Relaxed structures from a DFT study of gaseous RuH(PF3)3; name: hydridotris(trifluorophosphine)ruthenium

They can include metastable forms and fragments. An ion may have rearranged or come apart. Learned potentials proposed many of the starting structures.

The neutral form of RuH(PF3)3 (9 F, 1 H, 3 P and 1 Ru atoms, doublet), relaxed in ωB97X-D3(BJ):
14
pbc="F F F"
Ru -0.531 0.887 0.391
H -1.137 0.676 1.896
F -1.362 -2.107 1.067
P -1.607 -0.949 0.054
F -1.375 -1.772 -1.258
F -3.173 -0.984 0.056
F 1.128 -0.181 -2.19
P 0.337 1.054 -1.661
F -0.591 1.268 -2.904
F 1.397 2.157 -1.999
F 2.49 -0.279 0.526
P 1.26 0.196 1.37
F 1.129 -1.07 2.268
F 2.035 1.104 2.385

The cation of RuH(PF3)3 (9 F, 1 H, 3 P and 1 Ru atoms, charge +1, singlet), relaxed in ωB97X-D3(BJ):
14
pbc="F F F"
Ru 0.577 -0.25 0.442
H 0.966 0.762 -0.65
F -2.026 1.363 -0.304
P -1.4 -0.041 -0.311
F -1.663 -0.463 -1.767
F -2.477 -0.849 0.433
F 1.583 1.971 2.565
P 0.325 1.603 1.757
F 0.03 2.921 1.03
F -0.764 1.613 2.846
F 2.524 -2.332 -1.083
P 1.074 -1.815 -1.15
F 0.273 -3.129 -1.199
F 0.979 -1.353 -2.61

The anion of RuH(PF3)3 (9 F, 1 H, 3 P and 1 Ru atoms, charge -1, singlet), relaxed in ωB97X-D3(BJ):
14
pbc="F F F"
Ru -0.463 0.66 0.425
H -1.064 0.417 1.956
F -1.677 -2.232 0.848
P -1.795 -0.92 -0.043
F -1.713 -1.693 -1.437
F -3.404 -0.922 -0.005
F 1.118 -0.31 -2.251
P 0.349 0.891 -1.564
F -0.563 1.22 -2.83
F 1.453 1.987 -1.916
F 2.732 0.092 0.591
P 1.392 0.38 1.41
F 1.519 -0.908 2.334
F 2.115 1.338 2.483
